Relaxed surfaces of Hf7S2Se12 (P-3)

Miller indices refer to the conventional cell with roughly a = 9.9 Å, c = 6.1 Å. A slab's termination, or an adsorbate's site, needn't be the most stable one. Unless it was free, the lattice is the bulk crystal's, which may come from another functional.

A (0001) slab (14 Hf, 4 S and 24 Se atoms), relaxed in r2SCAN+rVV10 with the first 21 atoms held:
42
Lattice="9.9088 0 0 -4.9544 8.5813 0 0 0 25.6461" pbc="T T F"
Hf 3.552 1.244 10.538
Hf 7.055 2.455 10.538
Hf 0.699 3.698 10.518
Hf 4.255 4.883 10.538
Hf -2.101 6.127 10.518
Hf 1.402 7.337 10.518
S 4.954 2.86 11.896
Se 7.735 0.414 12.09
Se 1.446 1.675 12.09
Se -1.413 4.056 12.073
Se 2.148 5.329 12.073
Se 5.683 6.491 12.09
Se -0.735 7.777 12.073
Hf 0 0 13.556
Se 5.689 0.804 15.039
Se -0.728 2.09 15.022
Se 2.806 3.252 15.039
Se 6.368 4.525 15.039
Se 3.509 6.906 15.022
Se -2.781 8.167 15.022
S 0 5.721 15.216
Se -0.723 2.071 8.914
Se 3.522 6.919 8.914
Se -2.799 8.172 8.914
Se 5.672 0.799 8.961
Se 2.811 3.27 8.961
Se 6.381 4.512 8.961
S 0 5.721 9.152
Hf 0 0 10.31
Hf 0.757 3.702 16.64
Hf -2.127 6.074 16.64
Hf 1.369 7.386 16.64
Hf 3.472 1.304 16.678
Hf 7.043 2.354 16.678
Hf 4.348 4.923 16.678
S 4.954 2.86 17.995
Se 7.739 0.387 18.109
Se 1.42 1.685 18.109
Se 5.704 6.509 18.109
Se -1.409 4.026 18.158
Se 2.173 5.348 18.158
Se -0.763 7.789 18.158

A (10-11) slab (21 Hf, 6 S and 36 Se atoms), relaxed in r2SCAN+rVV10:
63
Lattice="9.9088 0 0 4.9544 10.5031 0 0 0 30.4641" pbc="T T F"
Se 8.339 1.299 7.493
S 5.041 0.423 8.408
Hf 6.536 2.546 8.806
Se 7.892 4.777 8.755
Se 6.555 9.94 8.798
Se 4.256 3.786 9.016
Hf 3.097 1.582 9.449
Se 12.766 8.73 9.542
Hf 9.288 0.514 9.712
Se 10.729 2.754 10.123
Se 9.239 7.768 10.221
Hf 9.675 5.148 10.463
Hf 10.687 9.941 10.589
Se 5.723 6.745 10.992
Se 7.208 1.653 11.077
Hf 7.07 8.98 11.278
Se 12.096 5.739 11.616
Se 3.644 0.68 11.766
Hf 13.492 8.036 11.978
S 4.995 10.12 12.101
Se 8.374 4.62 12.526
Se 11.389 9.225 13.075
S 4.945 3.877 13.232
Hf 6.306 6.02 13.472
Se 7.751 8.243 13.743
Se 1.405 2.746 13.882
Hf 2.805 4.971 14.052
Se 4.181 7.225 14.448
Se 7.772 1.723 14.598
Hf 9.239 3.938 14.981
Se 10.623 6.172 15.21
Hf 9.909 8.73 15.232
Se 4.24 0.785 15.254
Hf 5.624 3.018 15.483
Se 7.091 5.234 15.866
Se 5.728 10.235 16.016
Hf 2.15 1.986 16.412
Se 3.549 4.21 16.583
Se 12.066 9.217 16.721
Hf 8.557 0.937 16.992
S 9.918 3.08 17.232
Se 8.428 8.235 17.389
Se 6.489 2.337 17.938
S 4.914 7.34 18.363
Hf 6.325 9.424 18.486
Se 11.22 6.276 18.698
Se 2.767 1.218 18.848
Hf 12.747 8.48 19.186
Se 7.655 5.304 19.387
Se 9.14 0.212 19.472
Hf 9.131 7.519 19.875
Hf 5.188 1.808 20.001
Se 10.578 9.692 20.243
Se 4.134 4.203 20.341
Hf 5.575 6.443 20.752
Se 7.052 8.73 20.922
Hf 11.766 5.375 21.015
Se 10.607 3.171 21.448
Se 6.971 2.18 21.709
Hf 8.327 4.411 21.658
Se 13.263 7.52 21.666
S 9.822 6.534 22.056
Se 6.524 5.658 22.971

A (01-11) slab (21 Hf, 6 S and 36 Se atoms), relaxed in r2SCAN+rVV10:
63
Lattice="9.9088 0 0 -4.9544 10.5031 0 0 0 31.4415" pbc="T T F"
Se 4.389 2.451 7.613
Se 0.753 0.896 8.137
Se 2.075 10.425 8.874
Hf 6.203 2.258 9.272
Hf 2.739 1.671 9.525
Se -1.428 9.467 9.597
Se 1.998 4.165 9.728
Hf 9.308 0.5 10.238
Se 8.399 3.193 10.196
S 4.923 8.549 10.401
Se 1.42 7.441 10.937
Hf 0.117 5.121 11.024
S 4.849 1.912 11.178
Hf 0.635 9.941 11.175
Se -2.211 6.428 11.59
Hf -2.873 9.023 11.715
Se 1.392 1.096 11.831
Se 4.198 5.444 12.414
Se 7.775 0.051 12.546
Hf 3.539 8.041 12.462
Se 0.761 4.241 13.265
Se -0.789 9.597 13.323
Se 7.152 3.433 13.829
Hf 6.386 6.002 13.85
Se 5.684 8.532 13.98
Se 3.53 2.396 14.595
Hf 2.921 5.018 14.689
Se 2.166 7.547 14.73
S -0.059 1.512 15.485
Hf -0.732 3.966 15.467
Se -1.45 6.525 15.463
Hf 0 8.73 15.721
Se 6.405 0.432 15.979
Hf 5.686 2.991 15.975
S 5.014 5.445 15.957
Se -2.166 9.913 16.712
Hf 2.034 1.939 16.753
Se 1.425 4.561 16.846
Se 4.225 8.928 17.461
Hf 8.478 0.955 17.592
Se 7.711 3.524 17.613
Se 0.789 7.863 18.118
Se 4.193 2.715 18.177
Se -2.82 6.906 18.896
Se 0.756 1.513 19.028
Hf -3.539 9.419 18.979
Se 3.562 5.861 19.61
Hf 2.873 8.436 19.727
Se 7.165 0.529 19.852
S 0.106 5.044 20.263
Hf -0.635 7.519 20.267
Hf 4.838 1.835 20.417
Se -1.42 10.018 20.504
S 4.985 8.91 21.04
Se 6.464 3.764 21.245
Hf 5.555 6.457 21.204
Se 2.956 2.791 21.714
Se 1.428 7.993 21.844
Hf 2.216 5.286 21.916
Hf -1.248 4.699 22.17
Se -2.075 7.035 22.567
Se 4.201 6.061 23.305
Se 0.566 4.506 23.829

A (21-32) slab (35 Hf, 10 S and 60 Se atoms), relaxed in r2SCAN+rVV10 with the first 29 atoms held:
105
Lattice="11.613 0 0 -5.2965 20.034 0 0 0 24.7306" pbc="T T F"
Se 0.876 0.679 10.541
Se 10.013 3.605 10.536
Se 5.254 9.326 10.563
Se 0.419 15.062 10.59
Se 9.105 0.328 11.927
Se 6.729 3.191 11.979
Se 4.269 6.064 11.954
Se -0.489 11.785 11.981
Se -2.965 14.711 11.976
Se 6.239 17.546 11.988
S 1.783 8.856 12.103
Hf 6.498 0.582 12.342
Hf -0.51 2.02 12.365
Hf 4.095 3.458 12.388
Hf 1.671 6.338 12.365
Hf -0.718 9.171 12.366
Hf 6.015 14.903 12.364
Hf 3.626 17.736 12.366
S 3.514 15.218 12.627
Se -0.943 6.528 12.742
Se 5.785 12.289 12.75
Se 3.864 0.849 12.752
Se 1.488 3.712 12.804
Se 8.261 9.363 12.754
Se 1.027 18.01 12.777
Se 4.877 9.012 14.14
Se 0.58 0.435 14.194
Se 9.717 3.361 14.19
Se 0.042 14.748 14.167
Se 0.894 3.228 7.23
Se 9.798 0.875 7.377
Se 9.853 5.941 7.547
Se 7.279 8.592 7.464
Se 3.171 0.218 7.587
Se 4.564 6.271 7.639
Se 2.747 14.275 7.576
Se 0.059 17.464 7.55
S 4.932 11.487 7.714
Se 7.237 3.518 7.756
Se 2.234 9.243 7.757
S 6.797 18.044 7.793
Hf 0.605 0.373 8.027
Hf 9.768 3.318 8.017
Hf 7.249 6.053 8.125
Hf 4.727 9.089 8.092
Hf 2.37 11.832 8.207
Se -0.203 12.018 8.217
Hf -2.433 17.495 8.191
Se -2.698 14.979 8.285
Hf 2.63 4.667 8.4
Se 8.041 11.644 9.601
Se 3.987 3.068 9.726
Se 1.228 6.243 9.713
Se -1.166 8.867 9.732
Se 3.248 17.44 9.73
Se 5.714 14.566 9.764
S 6.044 0.189 9.907
Hf -1.502 13.381 9.87
Hf 3.023 14.796 10.045
Hf 0.637 17.63 9.992
Hf 3.591 0.422 10.152
Hf -1.427 6.306 10.186
Hf 7.874 9.138 10.209
Hf 5.488 12.007 10.172
S 7.678 6.485 10.459
Se 2.832 12.174 10.672
Se -2.002 17.893 10.675
Se 7.298 6.181 14.055
Se 2.464 11.9 14.059
S -2.382 17.589 14.272
Hf -2.578 14.936 14.521
Hf 6.723 17.768 14.545
Hf 7.002 3.618 14.579
Hf -0.191 12.067 14.558
Hf 4.659 6.444 14.738
Hf 2.274 9.278 14.685
S 4.549 3.851 14.823
Hf 6.798 10.693 14.86
Se 6.606 0.972 15.004
Se 2.048 6.634 15
Se -0.418 9.508 14.967
Se 6.462 15.207 14.999
Se 4.069 17.831 15.018
Se -2.745 12.43 15.129
Hf 2.666 19.407 16.331
Se 7.994 9.095 16.445
Hf 7.73 6.579 16.54
Se 5.499 12.056 16.514
Hf 2.927 12.242 16.523
Hf 0.57 14.985 16.638
Hf -1.953 18.021 16.605
Hf 0.825 0.722 16.713
Hf 9.988 3.667 16.704
S -1.501 6.03 16.938
Se 3.356 0.522 16.974
S 0.364 12.587 17.017
Se 3.062 14.831 16.974
Se 7.422 3.822 17.144
Se 0.733 17.803 17.091
Se 5.237 6.61 17.18
Se 2.549 9.799 17.155
Se -4.556 18.133 17.184
Se -1.982 15.482 17.267
Se 0.795 3.165 17.353
Se 9.699 0.812 17.501

A (0001) slab (42 Hf, 12 S and 72 Se atoms), relaxed in r2SCAN+rVV10 with the first 45 atoms held:
126
Lattice="9.9088 0 0 4.9544 25.7439 0 0 0 27.1123" pbc="T T F"
S 4.954 2.86 11.896
S 9.909 11.442 11.896
S 4.954 20.023 11.896
Se 7.735 0.414 12.09
Se 1.446 1.675 12.09
Se 8.495 4.056 12.073
Se 2.148 5.329 12.073
Se 5.683 6.491 12.09
Se 9.174 7.777 12.073
Se 2.781 8.996 12.09
Se 6.4 10.257 12.09
Se 3.541 12.638 12.073
Se 7.103 13.91 12.073
Se 10.637 15.073 12.09
Se 4.22 16.358 12.073
Se 7.735 17.577 12.09
Se 11.355 18.838 12.09
Se 8.495 21.219 12.073
Se 12.057 22.492 12.073
Se 5.683 23.654 12.09
Se 9.174 24.94 12.073
Hf 0 0 13.556
Hf 4.954 8.581 13.556
Hf 9.909 17.163 13.556
Se 5.689 0.804 15.039
Se 9.181 2.09 15.022
Se 2.806 3.252 15.039
Se 6.368 4.525 15.039
Se 3.509 6.906 15.022
Se 7.128 8.167 15.022
Se 10.644 9.385 15.039
Se 4.226 10.671 15.022
Se 7.761 11.834 15.039
Se 11.322 13.106 15.039
Se 8.463 15.487 15.022
Se 12.083 16.748 15.022
Se 5.689 17.967 15.039
Se 9.181 19.252 15.022
Se 12.715 20.415 15.039
Se 6.368 21.687 15.039
Se 13.417 24.068 15.022
Se 7.128 25.329 15.022
S 9.909 5.721 15.216
S 4.954 14.302 15.216
S 9.909 22.883 15.216
Se 9.169 2.092 8.921
Se 6.368 4.541 8.923
Se 3.484 6.877 8.914
Se 7.179 8.176 8.923
Se 10.657 9.388 8.932
Se 4.191 10.732 8.911
Se 7.75 11.831 8.925
Se 8.45 15.496 8.916
Se 12.073 16.755 8.928
Se 9.19 19.239 8.936
Se 13.424 24.082 8.938
Se 7.114 25.321 8.93
Se 5.701 0.799 8.958
Se 2.775 3.234 8.96
Se 11.298 13.143 8.959
Se 5.705 17.961 8.959
Se 12.697 20.411 8.956
Se 6.369 21.701 8.959
S 9.907 5.732 9.111
S 4.943 14.306 9.109
S 9.909 22.886 9.126
Hf 9.914 0.053 10.274
Hf 9.895 17.106 10.276
Hf 4.211 5.019 10.446
Hf 1.494 7.354 10.43
Hf 5.585 12.146 10.444
Hf 3.628 1.316 10.502
Hf 7.026 2.615 10.518
Hf 10.571 3.831 10.49
Hf 7.788 6.273 10.453
Hf 8.48 9.724 10.477
Hf 2.162 11.002 10.458
Hf 9.157 13.308 10.531
Hf 2.898 14.628 10.49
Hf 6.336 15.791 10.513
Hf 3.639 18.343 10.504
Hf 7.037 19.675 10.504
Hf 10.595 20.893 10.515
Hf 14.102 21.998 10.502
Hf 7.851 23.305 10.513
Hf 11.27 24.504 10.511
Hf 4.298 4.742 16.622
Hf 7.843 5.953 16.606
Hf 11.195 7.314 16.619
Hf 8.542 9.931 16.6
Hf 11.958 11.097 16.62
Hf 5.722 12.448 16.597
Hf 10.668 20.852 16.641
Hf 11.299 24.5 16.635
Hf 3.48 1.193 16.68
Hf 7.057 2.267 16.676
Hf 0.767 3.574 16.687
Hf 9.284 13.594 16.67
Hf 12.719 14.755 16.663
Hf 6.345 16.07 16.66
Hf 13.361 18.51 16.69
Hf 7.057 19.539 16.68
Hf 4.358 22.098 16.691
Hf 7.766 23.212 16.654
Hf 4.964 8.577 16.859
S 4.952 2.838 18.001
S 9.921 11.442 17.996
S 4.961 20.029 17.995
Se 2.188 5.351 18.131
Se 9.141 7.785 18.13
Se 3.561 12.604 18.137
Se 7.722 17.566 18.147
Se 11.349 18.869 18.139
Se 5.714 23.648 18.133
Se 7.707 0.385 18.155
Se 1.461 1.682 18.172
Se 8.498 4.028 18.181
Se 5.69 6.49 18.164
Se 2.791 8.998 18.156
Se 6.406 10.247 18.162
Se 7.123 13.919 18.182
Se 10.666 15.038 18.178
Se 4.194 16.372 18.173
Se 8.509 21.179 18.166
Se 12.081 22.514 18.164
Se 9.155 24.935 18.169
